Relaxed crystal structures

SnGe3 (P-4m2), relaxed in r2SCAN+rVV10:
{"group": "P-4m2", "cell": {"a": 4.153, "c": 5.906}, "sites": [["Sn", "1a", 0, 0, 0], ["Ge", "1c", 0.5, 0.5, 0.5], ["Ge", "2g", 0, 0.5, 0.2677]]}

PbSi3 (P-4m2), relaxed in r2SCAN+rVV10:
{"group": "P-4m2", "cell": {"a": 4.059, "c": 5.859}, "sites": [["Pb", "1a", 0, 0, 0], ["Si", "1c", 0.5, 0.5, 0.5], ["Si", "2g", 0, 0.5, 0.2819]]}

SnSi3 (P-4m2), relaxed in r2SCAN+rVV10:
{"group": "P-4m2", "cell": {"a": 4.026, "c": 5.74}, "sites": [["Sn", "1a", 0, 0, 0], ["Si", "1c", 0.5, 0.5, 0.5], ["Si", "2g", 0, 0.5, 0.2746]]}

Pb3Sn (P-4m2), relaxed in r2SCAN+rVV10:
{"group": "P-4m2", "cell": {"a": 4.805, "c": 6.84}, "sites": [["Sn", "1a", 0, 0, 0], ["Pb", "1c", 0.5, 0.5, 0.5], ["Pb", "2g", 0, 0.5, 0.2435]]}

PbGe3 (P-4m2), relaxed in r2SCAN+rVV10:
{"group": "P-4m2", "cell": {"a": 4.204, "c": 6.052}, "sites": [["Pb", "1a", 0, 0, 0], ["Ge", "1c", 0.5, 0.5, 0.5], ["Ge", "2g", 0, 0.5, 0.2753]]}

PbSn3 (P-4m2), relaxed in r2SCAN+rVV10:
{"group": "P-4m2", "cell": {"a": 4.679, "c": 6.641}, "sites": [["Pb", "1a", 0, 0, 0], ["Sn", "1c", 0.5, 0.5, 0.5], ["Sn", "2g", 0, 0.5, 0.2564]]}
